Relaxed surfaces of Cu2GaInPb4 (Ima2)

Miller indices refer to the conventional cell with roughly a = 17.6 Å, b = 6.5 Å, c = 6.5 Å. A slab's termination, or an adsorbate's site, needn't be the most stable one. Unless it was free, the lattice is the bulk crystal's, which may come from another functional.

A (100) slab (8 Cu, 4 Ga, 4 In and 16 Pb atoms), relaxed in r2SCAN:
32
Lattice="6.4715 0 0 0 6.5436 0 0 0 29.1677" pbc="T T F"
Pb 2.077 1.201 7.344
Pb 5.312 2.071 7.344
Pb 1.3 4.506 7.252
Pb 4.536 5.309 7.252
Cu 3.271 3.372 8.996
Cu 0.036 6.443 8.996
In 4.11 0.913 10.1
In 0.875 2.359 10.1
Ga 5.378 4.358 10.1
Ga 2.142 5.458 10.1
Cu 3.253 3.379 11.418
Cu 0.017 6.437 11.418
Pb 2.02 1.219 13.016
Pb 5.256 2.053 13.016
Pb 1.247 4.492 13.102
Pb 4.483 5.323 13.102
Pb 4.483 1.221 16.065
Pb 1.247 2.051 16.065
Pb 5.256 4.491 16.151
Pb 2.02 5.325 16.151
Cu 0.017 0.107 17.75
Cu 3.253 3.165 17.75
Ga 2.142 1.086 19.068
Ga 5.378 2.186 19.068
In 0.875 4.185 19.068
In 4.11 5.631 19.068
Cu 0.036 0.1 20.172
Cu 3.271 3.172 20.172
Pb 5.312 4.473 21.823
Pb 2.077 5.343 21.823
Pb 4.536 1.234 21.916
Pb 1.3 2.038 21.916
